Relaxed structures: R-3c AlF3(01-12) on R-3m BaTiF6(01-12)

3 cells of AlF3(01-12) on 2 of BaTiF6(01-12), with [01-1-1] along [01-1-1]; the film is strained by +2.1% and −2.6% in the plane and +0.3% along its normal. The learned potential PET-MAD placed the film on the substrate, for up to three pairs of terminations. DFT then relaxed up to 6 Å on each side of the interface, with the rest of the substrate held and the rest of the film rigid, and the same atoms of each slab alone.

The interface (36 Al, 12 Ba, 180 F and 12 Ti atoms), relaxed in r2SCAN+rVV10:
240
Lattice="4.8692 0 0 0 14.6916 0 0 0 53.76" pbc="T T F"
F 3.099 0.005 6.667
F 3.099 7.351 6.667
F 0.161 1.454 7.763
F 0.159 5.893 7.763
F 0.161 8.8 7.763
F 0.159 13.238 7.763
Ti 3.955 0 8.228
Ti 3.955 7.346 8.228
Ba 1.547 3.671 8.577
Ba 1.547 11.016 8.577
F 2.718 1.282 8.974
F 2.719 6.064 8.975
F 2.718 8.627 8.974
F 2.719 13.41 8.975
F 3.916 3.671 9.782
F 3.916 11.017 9.782
F 4.707 0.004 10.001
F 4.707 7.35 10.001
F 0.954 2.392 10.928
F 0.951 4.954 10.927
F 0.954 9.738 10.928
F 0.951 12.3 10.927
Ba 2.198 0 11.41
Ba 2.198 7.346 11.41
Ti 4.612 3.672 11.557
Ti 4.612 11.018 11.557
F 3.407 2.387 12.127
F 3.404 4.955 12.125
F 3.407 9.733 12.127
F 3.404 12.301 12.125
F 4.543 0 12.937
F 4.543 7.346 12.937
F 0.493 3.673 13.25
F 0.493 11.019 13.25
F 1.625 1.294 14.038
F 1.625 6.052 14.038
F 1.625 8.639 14.038
F 1.625 13.398 14.038
Ti 0.419 0 14.656
Ba 2.854 3.673 14.656
Ti 0.419 7.346 14.656
Ba 2.854 11.019 14.656
F 4.082 1.294 15.274
F 4.082 6.052 15.274
F 4.082 8.639 15.274
F 4.082 13.398 15.274
F 0.346 3.673 16.063
F 0.346 11.019 16.063
F 1.165 0 16.375
F 1.165 7.346 16.375
F 2.297 2.379 17.163
F 2.297 4.967 17.163
F 2.297 9.725 17.163
F 2.297 12.312 17.163
Ba 3.526 0 17.782
Ti 1.091 3.673 17.782
Ba 3.526 7.346 17.782
Ti 1.091 11.019 17.782
F 4.754 2.379 18.4
F 4.754 4.967 18.4
F 4.754 9.725 18.4
F 4.754 12.312 18.4
F 1.017 0 19.188
F 1.017 7.346 19.188
F 1.837 3.673 19.501
F 1.837 11.019 19.501
F 2.916 1.351 20.244
F 2.9 6.019 20.305
F 2.958 8.594 20.344
F 3.022 13.469 20.327
Ti 1.765 0.043 20.886
Ba 4.218 3.679 20.944
Ti 1.715 7.323 20.937
Ba 4.263 10.978 20.919
F 0.438 1.217 21.479
F 0.463 6.054 21.531
F 0.658 13.361 21.496
F 0.585 8.658 21.574
F 1.89 3.422 22.312
F 2.031 11.174 22.46
F 2.51 0.172 22.61
F 2.47 7.219 22.631
F 4.32 11.902 23.387
F 3.746 4.259 23.639
F 3.493 9.484 23.71
Ba 4.811 14.443 23.938
F 0.728 2.271 24.061
Ti 2.095 3.498 24.191
F 1.473 5.232 24.179
Ba 4.549 7.079 24.228
Ti 2.731 11.113 24.192
F 2.462 12.93 24.577
F 3.111 2.111 24.848
F 1.176 10.656 24.878
F 3.571 10.723 25.937
F 1.132 8.351 25.977
F 1.333 3.717 26.062
F 3.579 5.566 26.108
F 0.766 13.938 26.273
F 0.23 1.893 27.478
F 2.642 12.383 27.502
F 2.707 2.414 27.556
F 2.735 7.382 27.615
F 0.211 11.854 27.597
F 0.292 6.78 27.657
Al 1.214 8.326 27.725
Al 3.618 10.855 27.746
Al 1.232 3.427 27.809
Al 3.649 5.858 27.825
Al 1.168 13.32 27.848
F 4.6 9.355 27.922
F 2.158 9.86 27.925
F 2.243 0.102 28.088
Al 3.684 1.089 28.133
F 4.607 4.323 28.1
F 2.187 4.876 28.181
F 4.597 14.319 28.417
F 3.668 11.185 29.545
F 1.278 2.96 29.588
F 3.724 6.265 29.595
F 1.282 8.064 29.552
F 1.359 12.891 29.595
F 3.727 1.649 29.743
F 0.427 0.1 31.026
F 2.869 4.401 31.03
F 0.431 4.938 31.006
F 2.864 9.335 31.043
F 0.438 9.888 31.03
F 2.856 14.297 31.006
Al 1.387 3.473 31.348
Al 3.822 5.908 31.335
Al 1.383 8.383 31.318
Al 3.819 10.818 31.322
Al 1.397 13.293 31.339
Al 3.829 1.057 31.424
F 2.344 6.885 31.633
F 4.795 7.394 31.634
F 4.795 12.312 31.621
F 2.336 1.992 31.737
F 4.788 2.531 31.743
F 2.361 11.81 31.661
F 3.932 0.561 33.09
F 1.473 3.943 33.091
F 3.932 5.458 33.09
F 1.473 8.841 33.091
F 3.932 10.355 33.09
F 1.473 13.738 33.091
F 0.618 1.994 34.495
F 3.049 2.509 34.482
F 0.618 6.891 34.495
F 3.049 7.406 34.482
F 0.618 11.789 34.495
F 3.049 12.303 34.482
Al 4.016 1.029 34.824
Al 1.581 3.478 34.825
Al 4.016 5.926 34.824
Al 1.581 8.375 34.825
Al 4.016 10.823 34.824
Al 1.581 13.272 34.825
F 2.545 0.064 35.154
F 0.112 4.446 35.167
F 2.545 4.961 35.154
F 0.112 9.343 35.167
F 2.545 9.858 35.154
F 0.112 14.24 35.167
F 4.1 1.495 36.559
F 1.69 3.01 36.559
F 4.1 6.392 36.559
F 1.69 7.907 36.559
F 4.1 11.289 36.559
F 1.69 12.804 36.559
F 0.807 0.06 37.95
F 3.245 4.443 37.963
F 0.807 4.957 37.95
F 3.245 9.34 37.963
F 0.807 9.854 37.95
F 3.245 14.237 37.963
Al 4.208 1.029 38.294
Al 1.774 3.477 38.293
Al 4.208 5.926 38.294
Al 1.774 8.375 38.293
Al 4.208 10.823 38.294
Al 1.774 13.272 38.293
F 2.739 1.997 38.635
F 0.303 2.513 38.623
F 2.739 6.894 38.635
F 0.303 7.41 38.623
F 2.739 11.791 38.635
F 0.303 12.307 38.623
F 4.317 0.561 40.027
F 1.858 3.943 40.028
F 4.317 5.458 40.027
F 1.858 8.841 40.028
F 4.317 10.355 40.027
F 1.858 13.738 40.028
F 1.003 1.994 41.432
F 3.434 2.509 41.419
F 1.003 6.891 41.432
F 3.434 7.406 41.419
F 1.003 11.789 41.432
F 3.434 12.303 41.419
Al 1.965 3.483 41.727
Al 1.965 8.38 41.727
Al 1.965 13.277 41.727
Al 4.404 1.036 41.81
Al 4.404 5.933 41.81
Al 4.404 10.831 41.81
F 2.93 0.059 42.107
F 0.5 4.441 42.114
F 2.93 4.956 42.107
F 0.5 9.338 42.114
F 2.93 9.853 42.107
F 0.5 14.236 42.114
F 2.076 2.97 43.435
F 2.076 7.867 43.435
F 2.076 12.764 43.435
F 4.49 1.467 43.577
F 4.49 6.364 43.577
F 4.49 11.261 43.577
F 1.2 0.069 44.948
F 1.2 4.966 44.948
F 1.2 9.863 44.948
F 3.557 4.507 45.016
F 3.557 9.404 45.016
F 3.557 14.301 45.016
Al 2.14 3.482 45.085
Al 2.14 8.379 45.085
Al 2.14 13.276 45.085
Al 4.598 1.069 45.447
Al 4.598 5.967 45.447
Al 4.598 10.864 45.447
F 0.731 2.6 45.615
F 0.731 7.497 45.615
F 0.731 12.394 45.615
F 3.131 2.146 45.66
F 3.131 7.043 45.66
F 3.131 11.94 45.66
F 4.729 0.608 47.047
F 4.729 5.505 47.047
F 4.729 10.402 47.047

The strained slab of R-3c AlF3(01-12) alone (36 Al and 108 F atoms), relaxed in r2SCAN+rVV10:
144
Lattice="4.8692 0 0 0 14.6916 0 0 0 34.56" pbc="T T F"
F 1.086 3.931 6.838
F 1.094 8.821 6.833
F 1.082 13.708 6.826
F 0.183 1.942 8.248
F 2.66 2.387 8.206
F 0.183 6.837 8.244
F 2.664 7.285 8.205
F 0.188 11.727 8.246
F 2.655 12.174 8.2
Al 1.196 3.463 8.43
Al 1.197 8.358 8.426
Al 1.193 13.255 8.421
Al 3.649 1.047 8.765
Al 3.649 5.945 8.769
Al 3.648 10.841 8.764
F 2.239 0.02 8.851
F 4.593 4.464 8.915
F 2.236 4.922 8.864
F 4.59 9.358 8.9
F 2.232 9.821 8.862
F 4.592 14.258 8.909
F 1.288 3.059 10.284
F 1.292 7.964 10.282
F 1.299 12.864 10.28
F 3.717 1.554 10.416
F 3.718 6.455 10.42
F 3.716 11.345 10.417
F 0.412 0.082 11.738
F 2.852 4.476 11.745
F 0.419 4.983 11.737
F 2.857 9.369 11.74
F 0.417 9.878 11.735
F 2.859 14.263 11.745
Al 1.384 3.494 12.042
Al 1.387 8.392 12.042
Al 1.385 13.289 12.041
Al 3.821 1.046 12.127
Al 3.824 5.944 12.128
Al 3.824 10.84 12.126
F 2.347 2.019 12.431
F 4.792 2.531 12.42
F 2.345 6.913 12.426
F 4.798 7.427 12.425
F 2.349 11.814 12.424
F 4.793 12.326 12.42
F 3.936 0.562 13.824
F 1.477 3.944 13.824
F 3.936 5.459 13.824
F 1.477 8.841 13.824
F 3.936 10.356 13.824
F 1.477 13.738 13.824
F 0.622 1.995 15.228
F 3.053 2.509 15.216
F 0.622 6.892 15.228
F 3.053 7.406 15.216
F 0.622 11.789 15.228
F 3.053 12.304 15.216
Al 4.02 1.03 15.558
Al 1.585 3.478 15.559
Al 4.02 5.927 15.558
Al 1.585 8.376 15.559
Al 4.02 10.824 15.558
Al 1.585 13.273 15.559
F 2.549 0.065 15.888
F 0.116 4.446 15.9
F 2.549 4.962 15.888
F 0.116 9.344 15.9
F 2.549 9.859 15.888
F 0.116 14.241 15.9
F 4.104 1.495 17.293
F 1.694 3.01 17.292
F 4.104 6.393 17.293
F 1.694 7.908 17.292
F 4.104 11.29 17.293
F 1.694 12.805 17.292
F 0.811 0.061 18.684
F 3.249 4.444 18.697
F 0.811 4.958 18.684
F 3.249 9.341 18.697
F 0.811 9.855 18.684
F 3.249 14.238 18.697
Al 4.213 1.03 19.027
Al 1.778 3.478 19.027
Al 4.213 5.927 19.027
Al 1.778 8.375 19.027
Al 4.213 10.824 19.027
Al 1.778 13.273 19.027
F 2.744 1.998 19.369
F 0.307 2.513 19.357
F 2.744 6.895 19.369
F 0.307 7.411 19.357
F 2.744 11.792 19.369
F 0.307 12.308 19.357
F 4.321 0.562 20.761
F 1.862 3.944 20.762
F 4.321 5.459 20.761
F 1.862 8.841 20.762
F 4.321 10.356 20.761
F 1.862 13.738 20.762
F 1.007 1.995 22.166
F 3.438 2.509 22.153
F 1.007 6.892 22.166
F 3.438 7.406 22.153
F 1.007 11.789 22.166
F 3.438 12.304 22.153
Al 4.409 1.037 22.544
Al 1.969 3.484 22.46
Al 4.409 5.934 22.544
Al 1.969 8.381 22.46
Al 4.409 10.831 22.544
Al 1.969 13.278 22.46
F 2.934 0.059 22.841
F 0.504 4.442 22.848
F 2.934 4.957 22.841
F 0.504 9.339 22.848
F 2.934 9.854 22.841
F 0.504 14.236 22.848
F 2.08 2.97 24.168
F 2.08 7.868 24.168
F 2.08 12.765 24.168
F 4.494 1.468 24.311
F 4.494 6.365 24.311
F 4.494 11.262 24.311
F 1.204 0.07 25.682
F 3.561 4.508 25.75
F 1.204 4.967 25.682
F 3.561 9.405 25.75
F 1.204 9.864 25.682
F 3.561 14.302 25.75
Al 2.144 3.482 25.819
Al 2.144 8.38 25.819
Al 2.144 13.277 25.819
Al 4.602 1.07 26.181
Al 4.602 5.967 26.181
Al 4.602 10.864 26.181
F 0.735 2.6 26.348
F 0.735 7.498 26.348
F 0.735 12.395 26.348
F 3.135 2.146 26.394
F 3.135 7.043 26.394
F 3.135 11.941 26.394
F 4.733 0.609 27.781
F 4.733 5.506 27.781
F 4.733 10.403 27.781
